Relaxed surfaces of BiCsO2 (C2/c)

Miller indices refer to the conventional cell with roughly a = 8.6 Å, b = 9.2 Å, c = 6.0 Å, beta = 122.7°. A slab's termination, or an adsorbate's site, needn't be the most stable one. Unless it was free, the lattice is the bulk crystal's, which may come from another functional.

A (010) slab (6 Bi, 6 Cs and 12 O atoms), relaxed in r2SCAN:
24
Lattice="5.9764 0 0 -1.4869 6.9928 0 0 0 28.4461" pbc="T T F"
Cs 4.482 0 8.246
Bi 0.751 3.496 8.667
O 2.662 2.238 9.054
O 4.816 4.755 9.054
O -0.306 2.248 9.96
O 1.808 4.745 9.96
Bi 3.739 3.496 10.308
Cs 1.494 0 10.88
Cs 0.751 3.496 12.868
Bi 4.482 0 13.405
O 2.535 1.228 13.731
O -1.034 5.765 13.731
O 5.523 1.228 14.715
O 1.954 5.765 14.715
Bi 1.494 0 15.041
Cs 3.739 3.496 15.578
Cs 4.482 0 17.566
Bi 0.751 3.496 18.138
O 2.682 2.248 18.486
O 4.796 4.745 18.486
O -0.326 2.238 19.392
O 1.827 4.755 19.392
Bi 3.739 3.496 19.779
Cs 1.494 0 20.2

A (110) slab (6 Bi, 6 Cs and 12 O atoms), relaxed in r2SCAN:
24
Lattice="5.9764 0 0 2.2447 5.8594 0 0 0 31.6256" pbc="T T F"
Cs 3.755 3.131 8.284
O 2.546 0.437 8.919
O 5.482 1.251 9.66
Bi 6.732 5.292 9.658
Bi 1.497 0.666 10.687
O 2.731 4.711 10.761
O 5.699 5.461 11.443
Cs 4.477 2.731 12.251
Cs 7.481 4.855 13.773
O 6.267 2.059 14.544
O 3.271 2.842 15.169
Bi 2.238 1.045 15.308
Bi 5.226 2.328 16.318
O 4.192 0.532 16.456
O 1.197 1.315 17.082
Cs 2.227 4.378 17.852
Cs 2.986 0.642 19.375
O 4.009 3.771 20.183
Bi 5.966 2.707 20.938
O 6.977 4.521 20.865
O 1.981 2.122 21.965
Bi 2.976 3.941 21.967
O 4.917 2.936 22.707
Cs 3.709 0.242 23.341

A (130) slab (8 Bi, 8 Cs and 16 O atoms), relaxed in r2SCAN:
32
Lattice="5.9764 0 0 0.7578 11.4949 0 0 0 26.8738" pbc="T T F"
O 2.604 0.979 8.521
Bi 5.258 11.187 8.609
Cs 3.821 3.522 8.822
Cs 2.977 7.929 9.297
O 5.509 1.307 9.455
O 1.19 10.165 9.454
Bi 1.504 0.317 10.135
O 4.189 10.467 10.259
O 4.789 6.026 10.809
Bi 0.777 4.786 11.045
O 1.816 6.45 11.734
O 2.735 3.797 11.812
Cs 5.969 8.854 11.921
Cs 4.472 1.353 12.351
Bi 3.761 5.455 12.521
O 5.723 4.218 12.745
O 1.011 11.123 14.129
Bi 2.973 9.887 14.353
Cs 1.504 2.493 14.523
Cs 0.765 6.488 14.953
O 3.241 0.049 15.062
O 4.918 8.892 15.14
Bi 5.957 10.556 15.829
O 1.945 9.315 16.065
O 2.545 4.874 16.615
Bi 4.472 3.529 16.739
O 0.467 2.54 17.419
O 5.544 5.176 17.42
Cs 3.758 7.412 17.576
Cs 2.156 0.324 18.052
Bi 1.476 4.155 18.265
O 3.373 2.868 18.353
